Relaxed surfaces of InY3O6 (Ia-3)

Miller indices refer to the conventional cell with roughly a = 10.5 Å. A slab's termination, or an adsorbate's site, needn't be the most stable one. Unless it was free, the lattice is the bulk crystal's, which may come from another functional.

A (111) slab (16 In, 96 O and 48 Y atoms), relaxed in r2SCAN+rVV10:
160
Lattice="14.8292 0 0 7.4146 12.8425 0 0 0 26.4726" pbc="T T F"
O 14.809 2.015 7.707
O 20.509 11.817 7.707
O 9.17 11.853 7.707
O 3.762 1.965 8.046
O 11.247 2.275 8.046
O 7.235 8.602 8.046
O 7.207 2.157 8.146
O 9.358 5.163 8.146
O 5.679 5.523 8.146
O 12.694 5.159 8.238
O 18.844 8.414 8.238
O 12.95 12.113 8.238
In 0 0 8.461
Y 9.264 2.968 8.489
Y 5.352 3.335 8.489
Y 7.627 6.539 8.489
Y 11.474 0.144 8.592
Y 1.802 2.834 8.592
Y 8.968 9.865 8.592
Y 13.18 3.047 8.785
Y 20.43 9.891 8.785
Y 10.878 12.747 8.785
In 7.306 0.12 8.852
In 11.072 6.267 8.852
In 3.866 6.455 8.852
Y 14.475 6.232 9.026
Y 17.024 9.42 9.026
Y 12.989 10.033 9.026
O 16.454 7.237 9.157
O 12.869 7.817 9.157
O 15.164 10.631 9.157
O 9.318 0.692 9.32
O 3.355 4.427 9.32
O 9.571 7.724 9.32
O 15.129 4.187 9.563
O 10.891 10.489 9.563
O 18.468 11.008 9.563
O 13.104 0.929 9.763
O 1.667 1.03 9.763
O 7.473 10.884 9.763
O 5.737 3.243 10.654
O 9.152 3.347 10.654
O 7.355 6.253 10.654
O 7.088 0.066 11.014
O 11.228 6.105 11.014
O 3.928 6.671 11.014
O 12.834 3.504 11.083
O 20.207 9.363 11.083
O 11.447 12.818 11.083
O 14.513 6.425 11.203
O 16.838 9.356 11.203
O 13.137 9.904 11.203
Y 9.02 1.203 11.524
Y 3.947 4.429 11.524
Y 9.277 7.21 11.524
Y 16.639 7.155 11.535
Y 12.706 7.698 11.535
Y 15.143 10.832 11.535
In 14.792 4.231 11.728
In 7.415 4.281 11.708
In 18.598 10.695 11.728
In 11.097 10.759 11.728
Y 2.098 0.899 11.911
Y 5.521 1.365 11.936
Y 13.002 1.368 11.911
Y 10.887 4.098 11.936
Y 5.837 7.379 11.936
Y 7.144 10.576 11.911
O 15.092 2.127 12.248
O 9.126 11.552 12.248
O 20.27 12.006 12.248
O 16.772 5.034 12.349
O 10.803 8.643 12.349
O 16.913 12.008 12.349
O 10.864 1.888 12.553
O 3.618 2.49 12.553
O 7.762 8.464 12.553
O 7.471 2.343 12.765
O 5.708 5.201 12.765
O 9.064 5.299 12.765
O 13.18 7.544 13.707
O 16.536 7.642 13.707
O 14.772 10.499 13.707
O 14.482 4.378 13.92
O 18.626 10.352 13.92
O 11.38 10.954 13.92
O 5.331 0.834 14.124
O 11.441 4.2 14.124
O 5.472 7.808 14.124
O 1.973 0.836 14.224
O 13.118 1.291 14.224
O 7.152 10.715 14.224
Y 16.407 5.464 14.537
Y 11.357 8.744 14.537
Y 16.723 11.477 14.537
Y 15.1 2.267 14.562
Y 9.242 11.475 14.562
Y 20.145 11.944 14.562
In 3.646 2.148 14.745
In 11.146 2.083 14.745
In 7.452 8.611 14.745
In 14.829 8.562 14.765
Y 7.101 2.01 14.938
Y 9.538 5.145 14.938
Y 12.967 5.632 14.949
Y 5.605 5.688 14.938
Y 18.297 8.413 14.949
Y 13.224 11.639 14.949
O 9.107 2.938 15.27
O 5.406 3.486 15.27
O 7.731 6.418 15.27
O 10.797 0.024 15.39
O 2.037 3.48 15.39
O 9.41 9.338 15.39
O 18.316 6.171 15.459
O 11.016 6.737 15.459
O 15.156 12.776 15.459
O 14.889 6.59 15.818
O 13.092 9.496 15.818
O 16.507 9.6 15.818
O 14.771 1.959 16.709
O 20.577 11.812 16.709
O 9.14 11.914 16.709
O 3.776 1.834 16.909
O 11.353 2.353 16.909
O 7.115 8.655 16.909
O 12.673 5.119 17.153
O 18.889 8.416 17.153
O 12.926 12.15 17.153
O 7.08 2.211 17.316
O 9.375 5.026 17.316
O 5.79 5.606 17.316
Y 9.255 2.809 17.447
Y 5.22 3.423 17.447
Y 7.769 6.611 17.447
In 18.378 6.387 17.62
In 11.172 6.576 17.62
In 14.938 12.722 17.62
Y 11.366 0.095 17.687
Y 1.814 2.951 17.687
Y 9.063 9.796 17.687
Y 13.276 2.977 17.881
Y 20.442 10.009 17.881
Y 10.769 12.699 17.881
In 0 0 18.012
Y 14.617 6.303 17.984
Y 16.891 9.507 17.984
Y 12.979 9.875 17.984
O 9.294 0.73 18.234
O 3.4 4.429 18.234
O 9.55 7.684 18.234
O 16.564 7.32 18.327
O 12.886 7.68 18.327
O 15.037 10.685 18.327
O 15.009 4.24 18.427
O 10.997 10.567 18.427
O 18.482 10.878 18.427
O 1.735 1.025 18.766
O 13.074 0.99 18.766
O 7.435 10.827 18.766

A (110) slab (8 In, 48 O and 24 Y atoms), relaxed in r2SCAN+rVV10 with the first 33 atoms held:
80
Lattice="9.081 0 0 -3.027 8.5617 0 0 0 28.8539" pbc="T T F"
Y 7.774 1.363 11.611
Y 1.72 5.643 11.611
O 2.029 3.432 11.732
O 0.879 7.791 11.741
O 0.879 0.807 11.805
Y 4.334 3.357 11.864
O 3.906 8.525 13.139
Y 7.361 4.427 13.211
O -2.346 6.651 13.212
O 3.708 1.807 13.391
In 1.514 2.14 13.464
O -0.681 2.474 13.537
In 4.541 6.421 13.464
O 2.346 6.192 13.716
Y 1.72 8.415 13.718
O 5.175 4.317 13.789
Y 7.774 0.924 15.065
O 2.148 3.474 15.124
O 0.998 0.849 15.197
O -0.879 5.051 15.187
Y 4.334 2.918 15.318
Y -1.72 7.199 15.318
O 5.056 7.276 15.449
O 0.468 7.646 15.439
O 5.586 1.042 15.512
Y 1.307 5.497 15.571
O 5.373 4.177 16.847
O 8.083 2.135 16.919
Y 1.307 2.287 16.918
O 2.559 6.603 17.099
In 4.541 0 17.172
O 3.495 1.958 17.244
In -1.514 4.281 17.172
O 5.102 0.781 7.786
Y 1.695 5.078 7.834
O 5.41 7.965 7.84
O 3.889 5.094 7.873
Y 4.333 2.891 8.042
O -0.455 5.364 8.026
Y -1.709 7.137 8.04
O 2.046 3.037 8.112
Y 7.242 1.208 8.229
O 6.421 3.287 8.255
Y 4.351 6.565 9.407
O -0.692 8.436 9.382
O 2.005 6.401 9.506
O -0.475 2.296 9.696
In -1.495 4.248 9.7
In 1.496 8.553 9.727
O 6.551 6.241 9.813
Y 1.689 1.985 10.012
O 6.694 0.112 10.064
O 3.99 2.112 10.066
O 4.037 5.59 11.447
Y -1.302 7.344 11.388
O 6.524 3.222 11.454
O -0.474 5.198 11.462
Y 4.752 6.256 17.371
O 0.698 4.396 17.527
O -2.006 6.41 17.453
O 0.961 1.176 18.8
Y 4.722 3.039 18.785
O 5.563 0.915 18.891
O 0.469 7.506 18.923
Y 7.756 1.319 19.016
O 6.956 3.508 19.144
O 3.862 5.055 19.141
Y 1.724 5.64 19.111
O 5.093 7.691 19.074
Y -1.737 7.579 19.427
O 3.607 2.338 20.531
Y 4.253 0.169 20.605
O 0.845 4.22 20.552
In 1.495 2.091 20.692
In 4.522 6.393 20.661
O 6.491 5.887 20.927
O 2.619 7.016 20.938
Y -1.222 4.065 20.978
O -0.693 1.97 21.06
O 2.143 0.095 21.157

A (111) slab (24 In, 144 O and 72 Y atoms), relaxed in r2SCAN+rVV10 with the first 80 atoms held:
240
Lattice="14.8292 0 0 7.4146 12.8425 0 0 0 32.5266" pbc="T T F"
O 13.17 7.519 13.704
O 16.562 7.646 13.704
O 14.756 10.52 13.704
O 14.504 4.384 13.918
O 18.609 10.369 13.918
O 11.374 10.932 13.918
O 5.367 0.807 14.116
O 11.447 4.244 14.116
O 5.43 7.791 14.116
O 1.975 0.849 14.235
O 13.106 1.286 14.235
O 7.162 10.708 14.235
Y 15.083 2.287 14.543
Y 16.43 5.497 14.543
Y 11.375 8.708 14.543
Y 9.268 11.48 14.543
Y 16.683 11.48 14.543
Y 20.137 11.919 14.543
In 3.707 2.14 14.75
In 11.122 2.14 14.75
In 7.415 8.562 14.75
In 14.829 8.562 14.75
Y 7.161 1.994 14.957
Y 9.522 5.205 14.957
Y 5.561 5.643 14.957
Y 12.976 5.643 14.957
Y 18.283 8.415 14.957
Y 13.229 11.626 14.957
O 9.137 2.995 15.265
O 5.44 3.432 15.265
O 7.667 6.416 15.265
O 10.797 0.037 15.384
O 2.048 3.474 15.384
O 9.399 9.332 15.384
O 18.284 6.192 15.582
O 11.049 6.754 15.582
O 15.154 12.739 15.582
O 14.902 6.603 15.796
O 13.097 9.478 15.796
O 16.489 9.604 15.796
O 14.756 1.958 16.731
O 20.584 11.8 16.731
O 9.147 11.926 16.731
O 3.78 1.807 16.945
O 11.374 2.37 16.945
O 7.09 8.665 16.945
O 12.781 5.088 17.143
O 18.862 8.525 17.143
O 12.845 12.072 17.143
O 7.162 2.146 17.262
O 9.39 5.13 17.262
O 5.692 5.567 17.262
Y 11.375 0.146 17.57
Y 1.854 2.918 17.57
Y 9.268 2.918 17.57
Y 5.308 3.357 17.57
Y 7.668 6.567 17.57
Y 9.015 9.778 17.57
In 0 0 17.777
In 7.415 0 17.777
In 3.707 6.421 17.777
In 11.122 6.421 17.777
Y 13.229 3.064 17.984
Y 14.576 6.275 17.984
Y 16.936 9.486 17.984
Y 12.976 9.924 17.984
Y 20.39 9.924 17.984
Y 10.869 12.696 17.984
O 16.552 7.276 18.292
O 12.854 7.713 18.292
O 15.081 10.697 18.292
O 9.399 0.77 18.411
O 3.382 4.317 18.411
O 9.462 7.755 18.411
O 15.154 4.177 18.609
O 10.87 10.472 18.609
O 18.464 11.035 18.609
O 13.097 0.916 18.823
O 1.659 1.042 18.823
O 7.488 10.884 18.823
O 14.806 2.011 7.717
O 20.514 11.816 7.717
O 9.168 11.857 7.717
O 3.762 1.961 8.047
O 11.25 2.278 8.047
O 7.231 8.604 8.047
O 7.21 2.158 8.133
O 9.356 5.165 8.133
O 5.678 5.52 8.133
O 12.696 5.158 8.236
O 18.844 8.416 8.236
O 12.948 12.111 8.236
In 0 0 8.473
Y 9.266 2.971 8.484
Y 5.355 3.332 8.484
Y 7.623 6.539 8.484
Y 11.475 0.145 8.59
Y 1.803 2.832 8.59
Y 8.966 9.865 8.59
In 7.306 0.123 8.842
Y 13.18 3.048 8.795
In 11.07 6.265 8.842
In 3.868 6.454 8.842
Y 20.429 9.89 8.795
Y 10.879 12.747 8.795
Y 14.477 6.232 9.021
Y 17.023 9.422 9.021
Y 12.988 10.031 9.021
O 16.455 7.238 9.15
O 12.87 7.816 9.15
O 15.163 10.631 9.15
O 9.319 0.692 9.308
O 3.355 4.426 9.308
O 9.57 7.724 9.308
O 15.132 4.188 9.567
O 10.89 10.486 9.567
O 18.465 11.011 9.567
O 13.098 0.929 9.773
O 1.67 1.035 9.773
O 7.476 10.878 9.773
O 5.741 3.238 10.648
O 9.155 3.354 10.648
O 7.348 6.251 10.648
O 7.092 0.069 10.999
O 11.224 6.107 10.999
O 3.929 6.666 10.999
O 12.836 3.509 11.092
O 20.201 9.362 11.092
O 11.45 12.814 11.092
O 14.518 6.429 11.2
O 16.832 9.358 11.2
O 13.138 9.898 11.2
Y 9.026 1.209 11.513
Y 3.948 4.421 11.513
Y 9.27 7.213 11.513
Y 16.646 7.155 11.526
Y 12.702 7.692 11.526
Y 15.139 10.839 11.526
In 14.796 4.239 11.729
In 7.415 4.281 11.717
In 18.589 10.694 11.729
In 11.103 10.752 11.729
Y 2.106 0.905 11.918
Y 5.536 1.363 11.941
Y 12.993 1.371 11.918
Y 10.88 4.113 11.941
Y 5.827 7.366 11.941
Y 7.146 10.566 11.918
O 15.087 2.126 12.256
O 9.127 11.556 12.256
O 20.273 12.003 12.256
O 16.783 5.04 12.352
O 10.802 8.631 12.352
O 16.903 12.014 12.352
O 10.861 1.901 12.562
O 3.631 2.486 12.562
O 7.752 8.455 12.562
O 7.49 2.333 12.757
O 5.69 5.189 12.757
O 9.063 5.32 12.757
O 5.766 3.241 19.77
O 9.139 3.373 19.77
O 7.339 6.228 19.77
O 7.077 0.106 19.965
O 11.199 6.076 19.965
O 3.968 6.66 19.965
O 12.876 3.522 20.175
O 20.171 9.39 20.175
O 11.441 12.773 20.175
O 14.571 6.435 20.271
O 16.8 9.401 20.271
O 13.117 9.848 20.271
Y 9.002 1.195 20.586
Y 3.949 4.449 20.586
Y 9.293 7.198 20.586
Y 16.666 7.19 20.609
Y 12.723 7.657 20.609
Y 15.098 10.838 20.609
In 7.415 4.281 20.81
In 14.863 4.322 20.797
In 11.141 10.652 20.797
In 18.484 10.71 20.797
Y 2.127 0.87 21.001
Y 5.56 1.349 21.013
Y 13.012 1.407 21.001
Y 10.881 4.14 21.013
Y 5.803 7.353 21.013
Y 7.105 10.565 21.001
O 15.141 2.133 21.327
O 9.106 11.506 21.327
O 20.241 12.046 21.327
O 16.823 5.052 21.434
O 10.793 8.59 21.434
O 16.872 12.043 21.434
O 10.901 1.895 21.527
O 3.606 2.455 21.527
O 7.738 8.493 21.527
O 7.482 2.31 21.879
O 5.674 5.208 21.879
O 9.088 5.324 21.879
O 13.159 7.526 22.754
O 16.561 7.633 22.754
O 14.768 10.526 22.754
O 14.526 4.373 22.96
O 18.608 10.394 22.96
O 11.353 10.918 22.96
O 5.259 0.837 23.219
O 11.474 4.136 23.219
O 5.51 7.869 23.219
O 1.959 0.746 23.376
O 13.204 1.323 23.376
O 7.081 10.773 23.376
Y 15.181 2.33 23.505
Y 9.256 11.373 23.505
Y 20.05 11.983 23.505
In 10.961 2.107 23.685
In 3.759 2.296 23.685
Y 16.478 5.514 23.732
In 7.524 8.439 23.685
Y 11.365 8.657 23.732
Y 16.644 11.514 23.732
Y 13.026 5.729 23.936
Y 18.184 8.416 23.936
Y 13.278 11.539 23.936
Y 7.206 2.023 24.043
Y 9.474 5.229 24.043
Y 5.564 5.59 24.043
In 14.829 8.562 24.054
O 10.815 0.146 24.29
O 2.133 3.404 24.29
O 9.296 9.293 24.29
O 9.151 3.042 24.394
O 5.474 3.397 24.394
O 7.619 6.404 24.394
O 18.408 6.284 24.48
O 11.067 6.601 24.48
O 15.012 12.8 24.48
O 14.853 6.55 24.81
O 13.076 9.547 24.81
O 16.559 9.588 24.81
